Relaxed structures: Cu6Sn5 with Ag on 2 of 12 Cu sites

The cell and atoms relaxed within their starting symmetry. The learned potential PET-MAD chose the sites of any additives.

The crystal (Ag2Cu10Sn10), relaxed in r2SCAN:
{"group": "C2/c", "cell": {"a": 11.169, "b": 7.359, "c": 9.964, "beta": 98.94}, "sites": [["Ag", "4a", 0, 0, 0], ["Cu", "4e", 0, 0.1661, 0.25], ["Cu", "8f", 0.0989, 0.4773, 0.2004], ["Cu", "8f", 0.1978, 0.0034, 0.888], ["Sn", "4e", 0, 0.2004, 0.75], ["Sn", "8f", 0.1124, 0.3478, 0.4646], ["Sn", "8f", 0.2186, 0.1617, 0.1472]]}
